Relaxed structures: I-42m Cu2HgSiTe4(001) on P4/nmm BaHCl(001)

1 cell of Cu2HgSiTe4(001) on 2 of BaHCl(001), with [100] along [110]; the film is strained by +0.9% and +0.9% in the plane and −1.2% along its normal. The learned potential PET-MAD placed the film on the substrate, for up to three pairs of terminations. DFT then relaxed up to 6 Å on each side of the interface, with the rest of the substrate held and the rest of the film rigid, and the same atoms of each slab alone.

The interface (12 Ba, 12 Cl, 8 Cu, 12 H, 4 Hg, 4 Si and 16 Te atoms), relaxed in r2SCAN+rVV10:
68
Lattice="4.369 4.369 0 -4.369 4.369 0 0 0 56" pbc="T T F"
Cl -2.184 4.371 6.669
Cl 2.185 4.371 6.669
Ba 0.003 2.184 7.707
Ba 0.002 6.553 7.707
H 2.18 2.182 9.201
H -0.001 4.366 9.201
H 2.18 6.551 9.201
H -0.001 8.735 9.201
Ba -2.188 4.371 10.689
Ba 2.181 4.371 10.689
Cl 0 2.185 11.681
Cl 0 6.554 11.681
Cl -2.184 4.369 13.884
Cl 2.185 4.369 13.884
Ba 0 2.185 14.879
Ba 0 6.554 14.879
H 0 0 16.376
H -2.185 2.185 16.376
H 2.185 2.185 16.376
H 0 4.369 16.376
Ba -2.184 4.369 17.873
Ba 2.185 4.369 17.873
Cl 0 2.185 18.869
Cl 0 6.554 18.869
Cl -2.184 4.369 21.071
Cl 2.185 4.369 21.071
Ba 0.001 2.182 22.025
Ba -0.003 6.558 22.093
H -0.004 0.036 23.544
H 2.147 2.187 23.544
H -2.147 2.18 23.556
H 0.001 4.335 23.55
Ba -2.177 4.363 25.022
Ba 2.168 4.374 25.031
Cl -0.042 6.604 25.926
Cl 0.044 2.108 26.144
Cu 1.439 2.109 28.091
Te -2.226 4.191 28.712
Te 1.76 4.496 28.727
Si -0.243 4.462 30.276
Hg 4.132 4.472 30.282
Te -0.241 2.459 31.871
Te -0.253 6.457 31.863
Cu 1.936 2.261 33.188
Cu 1.938 6.633 33.187
Te 2.132 4.443 34.513
Te -2.609 4.452 34.519
Hg -0.237 4.439 36.1
Si 4.128 4.442 36.099
Te -0.252 2.07 37.685
Te -0.243 6.811 37.68
Cu 1.938 2.264 39.011
Cu 1.936 6.63 39.012
Te -2.237 4.443 40.337
Te 1.76 4.452 40.343
Si -0.241 4.442 41.923
Hg 4.132 4.439 41.924
Te -0.243 2.442 43.504
Te -0.252 6.439 43.509
Cu 1.936 2.261 44.836
Cu 1.938 6.633 44.835
Te -2.588 4.436 46.162
Te 2.103 4.459 46.16
Si 4.124 4.444 47.708
Hg -0.244 4.439 47.87
Te -0.015 1.993 49.356
Cu 1.948 6.634 49.369
Te -0.459 6.892 49.354

The strained slab of I-42m Cu2HgSiTe4(001) alone (8 Cu, 4 Hg, 4 Si and 16 Te atoms), relaxed in r2SCAN+rVV10:
32
Lattice="4.369 4.369 0 -4.369 4.369 0 0 0 34.56" pbc="T T F"
Cu 1.928 2.269 6.885
Te -2.195 4.239 6.93
Te 1.683 4.668 6.929
Hg 4.112 4.446 8.468
Si -0.255 4.45 8.571
Te -0.248 2.43 10.132
Te -0.269 6.467 10.135
Cu 1.924 2.265 11.458
Cu 1.925 6.636 11.457
Te 2.12 4.447 12.783
Te -2.621 4.455 12.79
Hg -0.249 4.442 14.37
Si 4.116 4.446 14.369
Te -0.264 2.074 15.955
Te -0.255 6.814 15.951
Cu 1.926 2.267 17.281
Cu 1.924 6.634 17.282
Te -2.249 4.447 18.607
Te 1.748 4.455 18.614
Si -0.253 4.446 20.193
Hg 4.12 4.443 20.194
Te -0.255 2.445 21.775
Te -0.264 6.443 21.779
Cu 1.924 2.265 23.106
Cu 1.925 6.636 23.105
Te -2.6 4.439 24.433
Te 2.09 4.462 24.43
Si 4.112 4.448 25.978
Hg -0.256 4.442 26.14
Te -0.027 1.996 27.626
Cu 1.936 6.638 27.64
Te -0.471 6.895 27.625
